Relaxed point defects in ScAlLu (P4mm)

Each is one defect in a periodic cell, named by the atoms that it adds and removes. Nearby atoms may have rearranged, and its site needn't be the most stable one. Unless it was free, the lattice is the bulk crystal's, which may come from another functional.

One interstitial N atom (Al20Lu20NSc20, net moment 2.6 μB), relaxed in r2SCAN with the lattice free:
61
Lattice="-3.3868 6.7735 0 3.3868 10.1603 0 6.7735 20.3205 -23.6257" pbc="T T T"
Sc 6.727 23.815 -23.604
Sc 6.884 27.143 -23.604
Sc 6.669 30.432 -23.604
Sc 6.825 33.761 -23.604
Al 5.156 21.905 -21.957
Al 5.01 25.511 -21.957
Al 4.973 28.715 -21.957
Al 8.579 28.861 -21.957
Al 5.083 32.175 -21.895
Sc 3.42 23.699 -20.254
Sc 6.745 23.716 -20.254
Sc 6.785 27.125 -20.254
Sc 6.767 30.45 -20.254
Sc 3.389 27.095 -20.142
Al 5.083 32.175 -18.563
Al 5.076 18.609 -18.534
Al 5.065 22.021 -18.534
Al 5.101 25.394 -18.534
Al 5.09 28.806 -18.534
Lu 3.395 20.326 -16.669
Lu 3.385 23.714 -16.669
Lu 6.781 23.702 -16.669
Lu 3.389 27.095 -16.665
Lu 6.77 27.09 -16.669
Lu 1.699 18.629 -14.147
Lu 5.08 18.626 -14.147
Lu 1.696 22.014 -14.146
Lu 5.081 22.017 -14.147
Lu 5.084 25.399 -14.147
Sc 3.395 13.543 -11.833
Sc 3.384 16.929 -11.834
Sc 3.394 20.327 -11.834
Sc 3.384 23.713 -11.834
Sc 3.389 27.095 -11.84
Al 1.678 11.861 -10.131
Al 1.714 15.234 -10.131
Al 1.703 18.645 -10.131
Al 5.075 18.61 -10.131
Al 1.696 22.014 -10.097
Sc 0.003 16.934 -8.515
Sc 0.033 13.538 -8.389
Sc 3.359 13.557 -8.389
Sc 3.399 16.965 -8.389
Sc 3.38 20.29 -8.389
Al 1.696 22.014 -6.762
Al 1.813 8.55 -6.709
Al 1.779 11.737 -6.709
Al 1.613 15.358 -6.709
Al 1.579 18.545 -6.709
Lu -0.074 10.123 -4.901
Lu 0.04 13.471 -4.901
Lu 3.352 13.624 -4.901
Lu 3.466 16.972 -4.901
Lu 0.003 16.934 -4.658
Lu -1.691 11.854 -2.354
Lu -1.726 8.455 -2.348
Lu 1.731 8.48 -2.348
Lu 1.709 11.819 -2.348
Lu 1.684 15.276 -2.348
N 0.003 16.934 -2.336
Sc 0.003 16.934 -0.166
